Relaxed crystal structures

AgIn5Te4Se4 (P-42m), relaxed in r2SCAN+rVV10:
{"group": "P-42m", "cell": {"a": 6.076, "c": 11.996}, "sites": [["Ag", "1a", 0, 0, 0], ["In", "1b", 0.5, 0.5, 0.5], ["In", "4m", 0, 0.5, 0.2636], ["Te", "4n", 0.2734, 0.2734, 0.1216], ["Se", "4n", 0.2318, 0.2318, 0.6023]]}

Tl3SbTeS2 (Cm), relaxed in r2SCAN+rVV10:
{"group": "Cm", "cell": {"a": 7.492, "b": 9.784, "c": 6.314, "beta": 114.23}, "sites": [["Sb", "2a", 0, 0, 0], ["Te", "2a", 0.9671, 0, 0.537], ["S", "4b", 0.7877, 0.196, 0.9556], ["Tl", "2a", 0.5307, 0, 0.1059], ["Tl", "4b", 0.3928, 0.1818, 0.5534]]}

Tl4Al2SiTe2S5 (P-1), relaxed in r2SCAN+rVV10:
{"group": "P-1", "cell": {"a": 6.335, "b": 6.598, "c": 18.478, "alpha": 86.41, "beta": 96.9, "gamma": 78.4}, "sites": [["Tl", "2i", 0.5954, 0.622, 0.0651], ["Tl", "2i", 0.9074, 0.7191, 0.2022], ["Tl", "2i", 0.1398, 0.9112, 0.3566], ["Tl", "2i", 0.2363, 0.3672, 0.479], ["Al", "2i", 0.1171, 0.0799, 0.0632], ["Al", "2i", 0.3657, 0.2129, 0.1913], ["Si", "2i", 0.5867, 0.3537, 0.3247], ["S", "2i", 0.2338, 0.9517, 0.96], ["S", "2i", 0.1776, 0.3971, 0.0885], ["S", "2i", 0.3077, 0.897, 0.167], ["S", "2i", 0.7166, 0.2376, 0.2283], ["S", "2i", 0.2471, 0.3423, 0.2947], ["Te", "2i", 0.6512, 0.7053, 0.3486], ["Te", "2i", 0.7352, 0.1514, 0.4466]]}

Tl4Al2SiTe2S5 (P-1), relaxed in r2SCAN+rVV10:
{"group": "P-1", "cell": {"a": 6.905, "b": 6.891, "c": 18.6, "alpha": 96.76, "beta": 83.65, "gamma": 115.79}, "sites": [["Tl", "2i", 0.488, 0.3393, 0.8957], ["Tl", "2i", 0.9197, 0.4333, 0.1902], ["Tl", "2i", 0.1503, 0.1545, 0.6461], ["Tl", "2i", 0.3072, 0.7093, 0.4605], ["Al", "2i", 0.1073, 0.0113, 0.0638], ["Al", "2i", 0.292, 0.0935, 0.2018], ["Si", "2i", 0.4738, 0.2147, 0.341], ["S", "2i", 0.1013, 0.2799, 1.0061], ["S", "2i", 0.4447, 0.0821, 0.0901], ["S", "2i", 0.9467, -0.0057, 0.1782], ["S", "2i", 0.4464, 0.4172, 0.2657], ["S", "2i", 0.3433, 0.9001, 0.2811], ["Te", "2i", 0.8567, 0.3344, 0.3653], ["Te", "2i", 0.2462, 0.1916, 0.4554]]}

Tl8Al4Si2Te3S11 (P1), relaxed in r2SCAN+rVV10:
{"group": "P1", "cell": {"a": 6.891, "b": 6.824, "c": 18.419, "alpha": 97.36, "beta": 83.46, "gamma": 116.04}, "sites": [["Tl", "1a", 0.488, 0.3393, 0.8957], ["Tl", "1a", 0.513, 0.6542, 0.1076], ["Tl", "1a", 0.9167, 0.4312, 0.1989], ["Tl", "1a", 0.0816, 0.5605, 0.8087], ["Tl", "1a", 0.1458, 0.1464, 0.6439], ["Tl", "1a", 0.8659, 0.8426, 0.357], ["Tl", "1a", 0.3051, 0.672, 0.4546], ["Tl", "1a", 0.6446, 0.2786, 0.5423], ["Al", "1a", 0.1092, 0.0096, 0.0655], ["Al", "1a", 0.8923, 0.9849, 0.9368], ["Al", "1a", 0.2929, 0.0906, 0.2055], ["Al", "1a", 0.7056, 0.9012, 0.7973], ["Si", "1a", 0.457, 0.1993, 0.35], ["Si", "1a", 0.5254, 0.7812, 0.656], ["S", "1a", 0.1024, 0.2803, 0.008], ["S", "1a", 0.8996, 0.7143, 0.994], ["S", "1a", 0.4481, 0.0844, 0.0926], ["S", "1a", 0.5527, 0.91, 0.9105], ["S", "1a", 0.9471, 0.9904, 0.181], ["S", "1a", 0.0523, 0.0035, 0.8208], ["S", "1a", 0.4428, 0.4121, 0.2746], ["S", "1a", 0.555, 0.5757, 0.7303], ["S", "1a", 0.3403, 0.8882, 0.2831], ["S", "1a", 0.6502, 0.0968, 0.7191], ["S", "1a", 0.2611, 0.1797, 0.4461], ["Te", "1a", 0.8426, 0.3163, 0.3738], ["Te", "1a", 0.1404, 0.649, 0.63], ["Te", "1a", 0.7581, 0.8136, 0.5406]]}

Tl4Al2SiTe2S5 (P-1), relaxed in r2SCAN:
{"group": "P-1", "cell": {"a": 7.131, "b": 6.996, "c": 18.779, "alpha": 98.39, "beta": 84.95, "gamma": 115.36}, "sites": [["Tl", "2i", 0.4746, 0.3411, 0.8959], ["Tl", "2i", 0.9131, 0.4105, 0.2003], ["Tl", "2i", 0.1398, 0.1613, 0.6477], ["Tl", "2i", 0.3108, 0.6906, 0.4552], ["Al", "2i", 0.1035, 0.0023, 0.0638], ["Al", "2i", 0.2877, 0.0759, 0.2025], ["Si", "2i", 0.4666, 0.193, 0.3432], ["S", "2i", 0.1091, 0.2752, 0.0107], ["S", "2i", 0.4253, 0.0544, 0.092], ["S", "2i", 0.9551, 0.9883, 0.1771], ["S", "2i", 0.4402, 0.3936, 0.2711], ["S", "2i", 0.3388, 0.8835, 0.2792], ["Te", "2i", 0.8372, 0.3107, 0.3714], ["Te", "2i", 0.2498, 0.1721, 0.4556]]}

Tl8Al4Si2Te3Se11 (P1), relaxed in r2SCAN:
{"group": "P1", "cell": {"a": 7.152, "b": 7.116, "c": 19.245, "alpha": 97.89, "beta": 83.85, "gamma": 115.64}, "sites": [["Tl", "1a", 0.488, 0.3393, 0.8957], ["Tl", "1a", 0.5248, 0.6364, 0.106], ["Tl", "1a", 0.9206, 0.419, 0.2106], ["Tl", "1a", 0.0851, 0.5535, 0.7943], ["Tl", "1a", 0.1309, 0.1329, 0.6355], ["Tl", "1a", 0.8834, 0.8446, 0.3622], ["Tl", "1a", 0.3081, 0.6518, 0.4565], ["Tl", "1a", 0.6639, 0.2828, 0.5418], ["Al", "1a", 0.1123, -0.002, 0.0668], ["Al", "1a", 0.9012, 0.9786, 0.9346], ["Al", "1a", 0.2986, 0.0727, 0.2075], ["Al", "1a", 0.712, 0.9002, 0.7944], ["Si", "1a", 0.4711, 0.1864, 0.3539], ["Si", "1a", 0.5264, 0.7775, 0.6502], ["Se", "1a", 0.1129, 0.2778, 0.0097], ["Se", "1a", 0.9007, 0.6987, 0.9916], ["Se", "1a", 0.457, 0.0629, 0.0935], ["Se", "1a", 0.5563, 0.9151, 0.9086], ["Se", "1a", 0.9452, 0.9768, 0.1838], ["Se", "1a", 0.0662, -0.0025, 0.8172], ["Se", "1a", 0.454, 0.4033, 0.2779], ["Se", "1a", 0.55, 0.5657, 0.7267], ["Se", "1a", 0.3442, 0.865, 0.2864], ["Se", "1a", 0.6659, 0.1038, 0.7141], ["Se", "1a", 0.2673, 0.167, 0.4522], ["Te", "1a", 0.8427, 0.3009, 0.3774], ["Te", "1a", 0.1562, 0.6623, 0.6258], ["Te", "1a", 0.7468, 0.7931, 0.5399]]}

Tl8Al4Si2Te3Se11 (P1), relaxed in r2SCAN+rVV10:
{"group": "P1", "cell": {"a": 6.949, "b": 7.039, "c": 18.988, "alpha": 96.35, "beta": 82.79, "gamma": 116.02}, "sites": [["Tl", "1a", 0.488, 0.3393, 0.8957], ["Tl", "1a", 0.4821, 0.6373, 0.1052], ["Tl", "1a", 0.9299, 0.4932, 0.2155], ["Tl", "1a", 0.0593, 0.5386, 0.8035], ["Tl", "1a", 0.112, 0.1381, 0.6367], ["Tl", "1a", 0.8637, 0.8758, 0.3794], ["Tl", "1a", 0.3193, 0.7014, 0.4658], ["Tl", "1a", 0.6553, 0.3161, 0.5502], ["Al", "1a", 0.0972, 1.0154, 0.0694], ["Al", "1a", 0.8821, 0.975, 0.9363], ["Al", "1a", 0.2934, 0.1087, 0.2148], ["Al", "1a", 0.6895, 0.8926, 0.7976], ["Si", "1a", 0.4656, 0.2318, 0.362], ["Si", "1a", 0.5106, 0.7812, 0.6525], ["Se", "1a", 0.0948, 0.2884, 0.0047], ["Se", "1a", 0.8892, 0.7015, 0.9994], ["Se", "1a", 0.4515, 0.091, 0.0977], ["Se", "1a", 0.5214, 0.8972, 0.914], ["Te", "1a", 0.8907, 1.003, 0.1969], ["Se", "1a", 0.0557, 0.9936, 0.8172], ["Se", "1a", 0.4546, 0.4465, 0.2797], ["Se", "1a", 0.5267, 0.5591, 0.7309], ["Se", "1a", 0.3321, 0.9041, 0.3002], ["Se", "1a", 0.6438, 0.1049, 0.7171], ["Se", "1a", 0.2523, 0.2176, 0.4623], ["Te", "1a", 0.8473, 0.3495, 0.3847], ["Te", "1a", 0.128, 0.665, 0.632], ["Se", "1a", 0.7246, 0.8027, 0.552]]}

Tl8Al4Si2Te3Se11 (P1), relaxed in r2SCAN+rVV10:
{"group": "P1", "cell": {"a": 6.76, "b": 7.031, "c": 19.152, "alpha": 97.77, "beta": 83.2, "gamma": 112.48}, "sites": [["Tl", "1a", 0.497, 0.645, 0.108], ["Tl", "1a", 0.462, 0.4299, 0.8899], ["Tl", "1a", 0.9334, 0.5061, 0.225], ["Tl", "1a", 0.0056, 0.5727, 0.7721], ["Tl", "1a", 0.8524, 0.9213, 0.3736], ["Tl", "1a", 0.0834, 0.1527, 0.6245], ["Tl", "1a", 0.2687, 0.7066, 0.4573], ["Tl", "1a", 0.6667, 0.3685, 0.5403], ["Al", "1a", 0.0785, 0.0383, 0.0664], ["Al", "1a", 0.843, 1.0387, 0.9321], ["Al", "1a", 0.2878, 0.1122, 0.2109], ["Al", "1a", 0.6459, 0.9589, 0.7864], ["Si", "1a", 0.463, 0.2487, 0.3582], ["Si", "1a", 0.4741, 0.8259, 0.6392], ["Te", "1a", 0.067, 0.3622, 0.0143], ["Se", "1a", 0.8634, 0.7612, 0.9871], ["Se", "1a", 0.4291, 0.0722, 0.0931], ["Se", "1a", 0.4888, 0.9823, 0.903], ["Te", "1a", 0.8812, 0.0181, 0.1952], ["Te", "1a", 0.0521, 1.0615, 0.8053], ["Se", "1a", 0.4367, 0.4486, 0.2756], ["Se", "1a", 0.503, 0.624, 0.7206], ["Se", "1a", 0.3371, 0.9221, 0.2979], ["Se", "1a", 0.5969, 0.1514, 0.7003], ["Se", "1a", 0.2454, 0.2428, 0.4572], ["Se", "1a", 0.6912, 0.834, 0.5401], ["Se", "1a", 0.8112, 0.3576, 0.38], ["Se", "1a", 0.1252, 0.7164, 0.6179]]}

Tl8Al4Si2Te3Se11 (P1), relaxed in r2SCAN+rVV10:
{"group": "P1", "cell": {"a": 6.839, "b": 7.055, "c": 19.088, "alpha": 94.86, "beta": 83.63, "gamma": 115.02}, "sites": [["Tl", "1a", 0.497, 0.635, 0.103], ["Tl", "1a", 0.52, 0.3451, 0.8994], ["Tl", "1a", 0.9557, 0.4915, 0.2112], ["Tl", "1a", 0.0567, 0.4911, 0.7803], ["Tl", "1a", 0.887, 0.8693, 0.3757], ["Tl", "1a", 0.1428, 0.093, 0.6288], ["Tl", "1a", 0.3388, 0.6877, 0.4641], ["Tl", "1a", 0.7008, 0.3114, 0.5436], ["Al", "1a", 0.1141, 0.0139, 0.0684], ["Al", "1a", 0.9008, 0.9652, 0.9347], ["Al", "1a", 0.3154, 0.1048, 0.2118], ["Al", "1a", 0.6989, 0.8773, 0.7916], ["Si", "1a", 0.4913, 0.2254, 0.3577], ["Si", "1a", 0.5269, 0.7575, 0.6451], ["Se", "1a", 0.1072, 0.2798, -0.0001], ["Se", "1a", 0.9093, 0.6992, 1.0027], ["Se", "1a", 0.474, 0.0887, 0.0957], ["Se", "1a", 0.5408, 0.8906, 0.908], ["Te", "1a", 0.9081, 0.0022, 0.1945], ["Te", "1a", 0.1067, 0.9799, 0.8083], ["Se", "1a", 0.4733, 0.4383, 0.2746], ["Se", "1a", 0.5442, 0.5445, 0.728], ["Se", "1a", 0.3565, 0.9012, 0.2988], ["Se", "1a", 0.6588, 0.0809, 0.7046], ["Se", "1a", 0.2832, 0.2085, 0.4587], ["Se", "1a", 0.7504, 0.7774, 0.5475], ["Te", "1a", 0.8793, 0.3443, 0.3776], ["Se", "1a", 0.1783, 0.6489, 0.6229]]}

Tl8Al4Si2Te3Se11 (P1), relaxed in r2SCAN+rVV10:
{"group": "P1", "cell": {"a": 6.497, "b": 6.613, "c": 18.87, "alpha": 86.44, "beta": 95.58, "gamma": 77.59}, "sites": [["Tl", "1a", 0.5954, 0.622, 0.0651], ["Tl", "1a", 0.3475, 0.4336, 0.9316], ["Tl", "1a", 0.8311, 0.764, 0.2085], ["Tl", "1a", 0.0958, 0.2902, 0.7931], ["Tl", "1a", 0.1249, 0.9195, 0.3524], ["Tl", "1a", 0.8451, 0.1252, 0.6388], ["Tl", "1a", 0.2132, 0.3703, 0.4823], ["Tl", "1a", 0.7269, 0.6709, 0.5065], ["Al", "1a", 0.0897, 0.1014, 0.0643], ["Al", "1a", 0.851, 0.9521, 0.9335], ["Al", "1a", 0.3278, 0.2508, 0.1937], ["Al", "1a", 0.6159, 0.8066, 0.8013], ["Si", "1a", 0.5561, 0.3964, 0.3312], ["Si", "1a", 0.39, 0.6583, 0.6646], ["Se", "1a", 0.2167, 0.972, 0.9561], ["Se", "1a", 0.7245, 0.0805, 0.0418], ["Se", "1a", 0.1381, 0.4443, 0.0873], ["Se", "1a", 0.8011, 0.6111, 0.9084], ["Se", "1a", 0.2772, 0.9115, 0.1727], ["Se", "1a", 0.6644, 0.144, 0.8254], ["Se", "1a", 0.6917, 0.2741, 0.2283], ["Se", "1a", 0.2525, 0.7808, 0.7672], ["Se", "1a", 0.2017, 0.3824, 0.3021], ["Se", "1a", 0.7434, 0.6736, 0.6928], ["Se", "1a", 0.6024, 0.7193, 0.3471], ["Te", "1a", 0.3389, 0.3014, 0.6473], ["Te", "1a", 0.7092, 0.1783, 0.445], ["Te", "1a", 0.2332, 0.8586, 0.5472]]}

Tl8Al4Si2Te3Se11 (P1), relaxed in r2SCAN+rVV10:
{"group": "P1", "cell": {"a": 11.108, "b": 6.649, "c": 12.875, "alpha": 78.07, "beta": 92.93, "gamma": 66.38}, "sites": [["Tl", "1a", 0.625, 0.53, 0.0475], ["Tl", "1a", 0.3636, 0.5582, 0.8958], ["Tl", "1a", 0.9087, 0.0914, 0.3362], ["Tl", "1a", 0.1167, 0.5708, 0.7317], ["Tl", "1a", 0.0601, 0.5701, 0.2382], ["Tl", "1a", 0.8467, 0.4995, 0.6699], ["Tl", "1a", 0.3219, 0.5222, 0.3978], ["Tl", "1a", 0.5826, 0.5542, 0.5125], ["Al", "1a", 0.0825, 0.047, 0.0106], ["Al", "1a", 0.8383, 0.0215, 0.8959], ["Al", "1a", 0.3377, 0.0519, 0.1358], ["Al", "1a", 0.5851, 0.0385, 0.7674], ["Si", "1a", 0.5871, 0.0389, 0.2647], ["Si", "1a", 0.3353, 0.0232, 0.6383], ["Se", "1a", 0.0343, 0.0355, 0.8284], ["Se", "1a", 0.886, 0.041, 0.0782], ["Te", "1a", 0.1253, 0.3984, 0.0244], ["Se", "1a", 0.7816, 0.7232, 0.8676], ["Se", "1a", 0.2845, 0.7481, 0.1138], ["Se", "1a", 0.6417, 0.3367, 0.7964], ["Se", "1a", 0.5443, 0.0483, 0.0847], ["Se", "1a", 0.3722, 0.0574, 0.814], ["Se", "1a", 0.3913, 0.0401, 0.3222], ["Se", "1a", 0.531, 0.0366, 0.5829], ["Se", "1a", 0.6171, 0.343, 0.2897], ["Se", "1a", 0.3269, 0.6957, 0.6291], ["Te", "1a", 0.7914, 0.6953, 0.3579], ["Te", "1a", 0.1271, 0.3326, 0.5299]]}
